Relaxed structures from a DFT study of these cases, among others:
- the reaction Ga* + 3 F* → Ga vacancy + GaF3(g) at a top Ga atom (originally bonded to 3 F and 2 O) on fluorinated β-Ga2O3(010), with 11.6 F per nm²
- the reaction Ga* + 3 F* + 3 CH4(g) → Ga vacancy + Ga(CH3)3(g) + 3 HF(g) at a top Ga atom (originally bonded to 3 F and 2 O) on fluorinated β-Ga2O3(010), with 11.6 F per nm²
- the vacancy left by removing a top Ga atom (originally bonded to 3 F and 2 O) and 3 F on fluorinated β-Ga2O3(010), with 11.6 F per nm²
- a top Ga atom (originally bonded to 3 F and 2 O) carrying 2 CH3 (the surface has 2 F fewer) on fluorinated β-Ga2O3(010), with 11.6 F per nm²
- gaseous Ga(CH3)3
- the reaction Ga* + 3 F* + 3 Al(CH3)3(g) → Ga vacancy + Ga(CH3)3(g) + 3 AlF(CH3)2(g) at a top Ga atom (originally bonded to 3 F and 2 O) on fluorinated β-Ga2O3(010), with 11.6 F per nm²
- the reaction Ga(CH3)2* + F* + CH4(g) → Ga(CH3)3* + HF(g) at a top Ga atom (originally bonded to 3 F and 2 O) on fluorinated β-Ga2O3(010), with 11.6 F per nm²
- the reaction Ga(CH3)3* → Ga vacancy + Ga(CH3)3(g) at a top Ga atom (originally bonded to 3 F and 2 O) on fluorinated β-Ga2O3(010), with 11.6 F per nm²

They can include metastable forms and reference structures, such as a clean host or a free molecule. Learned potentials proposed many of the starting structures, and made any amorphous part.

A slab (3 C, 29 F, 48 Ga, 9 H and 56 O atoms), relaxed in r2SCAN+rVV10 with the first 48 atoms held:
145
Lattice="11.595 0 0 -2.9132 11.8541 0 0 0 30" pbc="T T F"
F 0.421 1.846 6.002
F 6.207 1.847 6.006
F 2.45 10.017 6.001
F 8.243 10.016 6
F 1.438 5.93 6.186
F 7.235 5.929 6.186
F 4.337 5.929 6.371
F 10.134 5.93 6.371
Ga 0.072 5.023 7.224
Ga 5.868 5.022 7.224
Ga 2.802 6.839 7.224
Ga 8.6 6.838 7.224
F 1.545 0.019 7.572
F 7.342 0.02 7.572
Ga 1.18 1.976 7.566
Ga 6.975 1.976 7.567
O 1.456 3.825 7.609
F 4.438 3.794 7.647
O 7.253 3.825 7.608
F 10.237 3.793 7.646
O 1.418 8.035 7.608
O 7.216 8.034 7.609
F -1.565 8.067 7.646
F 4.232 8.066 7.645
Ga 1.692 9.885 7.566
Ga 7.489 9.884 7.566
F 1.327 11.842 7.574
F 7.126 11.844 7.573
O 0.003 5.939 8.832
O 2.871 5.923 8.832
O 5.801 5.938 8.832
O 8.669 5.922 8.832
O 2.711 2.022 8.922
O 8.508 2.022 8.923
Ga 2.882 4.02 8.894
Ga 8.68 4.019 8.893
Ga -0.009 7.841 8.893
Ga 5.79 7.84 8.894
O 0.161 9.838 8.921
O 5.959 9.839 8.92
Ga 4.268 1.071 9.055
Ga 10.066 1.071 9.054
O 0.104 1.823 9.086
O 5.9 1.823 9.087
O 2.77 10.037 9.085
O 8.567 10.038 9.085
Ga -1.396 10.79 9.053
Ga 4.402 10.79 9.053
Ga 5.736 4.845 10.322
Ga -0.031 4.85 10.33
Ga 2.901 6.982 10.35
Ga 8.717 7.001 10.331
O 1.534 3.853 10.447
O 4.135 3.981 10.411
O 9.943 3.979 10.385
O -1.288 7.901 10.38
O 4.504 7.891 10.363
O 7.321 3.858 10.487
O 1.339 7.998 10.455
O 7.138 8.019 10.492
Ga 1.512 10.003 10.537
Ga 7.354 9.995 10.537
O 10.043 0.041 10.573
O 4.278 0.058 10.59
Ga 1.359 1.859 10.554
Ga 7.117 1.88 10.567
O -1.401 11.789 10.591
O 4.425 11.828 10.56
Ga 8.791 4.081 11.911
O 0.017 5.888 11.866
O 5.866 5.895 11.859
O 2.884 5.987 11.911
O 8.627 6.007 11.898
Ga -0.084 7.795 11.898
Ga 5.645 7.788 11.869
O 0.101 9.771 11.947
O 0.147 1.952 12.047
O 2.797 2.066 11.967
O 8.568 2.088 12.002
Ga 2.946 4.068 11.978
O 5.861 9.791 11.961
O 2.755 9.875 12.021
Ga 10.147 1.103 12.07
O 5.952 1.905 12.09
O 8.497 9.949 12.112
Ga 4.295 10.829 12.083
Ga 4.33 1.024 12.19
Ga -1.45 10.802 12.178
O 1.57 3.881 13.367
O 4.296 3.998 13.425
O 10.023 4.075 13.411
Ga 0.074 4.865 13.405
Ga 5.855 4.9 13.384
Ga 8.694 7.042 13.409
O 4.518 7.797 13.414
O -1.327 7.904 13.413
Ga 7.119 10.02 13.42
Ga 1.434 1.969 13.516
O 7.411 3.935 13.522
Ga 2.887 6.932 13.501
O 1.322 7.918 13.462
Ga 1.549 9.914 13.489
O 1.444 0.018 13.649
O 10.125 0.059 13.615
Ga 7.164 1.903 13.574
O 7.162 8.031 13.593
O 4.359 11.835 13.62
O 1.361 11.797 13.659
F 5.726 2.153 14.843
F 0.066 6.004 14.837
O 2.75 1.861 14.877
F -0.05 2.115 14.926
O 8.525 2.116 14.919
Ga 8.868 4.003 14.879
F 5.97 5.964 14.87
F 8.625 5.96 14.895
Ga 5.667 7.912 14.89
Ga -0.133 8.018 14.876
F 3.048 9.707 14.869
O 0.297 9.819 14.853
O 5.978 9.824 14.902
Ga 4.029 3.093 15.027
F 2.938 6.016 14.994
Ga -0.109 11.718 14.994
Ga 10.011 1.134 15.095
Ga 4.471 10.83 15.166
H 8.432 9.249 16.254
F 4.394 3.899 16.511
F 9.614 4.044 16.459
F -0.857 7.851 16.464
F 10.333 0.24 16.624
F 5.158 7.863 16.557
H 1.117 0.382 16.66
F 4.373 11.703 16.657
C -0.888 11.644 16.829
H -1.024 10.575 17.013
C 8.175 9.267 17.316
H 7.118 9.021 17.437
H 2.614 0.263 17.612
H 8.796 8.524 17.813
Ga 8.502 11.031 17.997
H 0.148 1.418 19.069
C 11.463 0.435 19.446
H 10.471 0.499 19.895
H 0.583 0.124 20.207

A molecule (3 C, 1 Ga and 9 H atoms), relaxed in r2SCAN+rVV10:
13
pbc="F F F"
Ga -0.018 0.025 -0.008
C -1.592 0.58 -1.035
H -1.84 1.633 -0.904
H -1.438 0.387 -2.099
H -2.458 -0.017 -0.734
C 0.671 -1.802 -0.192
H 0.732 -2.288 0.785
H 0.061 -2.423 -0.849
H 1.688 -1.779 -0.592
C 0.9 1.249 1.217
H 1.955 1.338 0.944
H 0.463 2.247 1.231
H 0.877 0.85 2.235

A molecule (6 C, 2 Ga and 18 H atoms), relaxed in r2SCAN+rVV10:
26
pbc="F F F"
Ga -0.559 0.88 0.731
C -0.781 -1.295 0.944
H -0.945 -1.023 1.993
H -1.741 -1.567 0.509
H -0.174 -2.204 1.029
C -2.399 1.449 0.386
H -3.035 1.24 1.247
H -2.443 2.522 0.192
H -2.816 0.931 -0.479
C 0.598 1.533 2.171
H 1.563 1.026 2.181
H 0.782 2.604 2.063
H 0.126 1.379 3.144
Ga 0.603 -0.875 -0.701
C 2.432 -1.225 -0.09
H 2.704 -0.601 0.762
H 2.546 -2.27 0.208
H 3.149 -1.033 -0.891
C 0.424 1.259 -1.19
H 1.377 1.069 -1.696
H -0.352 1.352 -1.948
H 0.587 2.247 -0.745
C -0.281 -1.721 -2.227
H 0.265 -1.521 -3.15
H -0.328 -2.804 -2.097
H -1.3 -1.35 -2.348
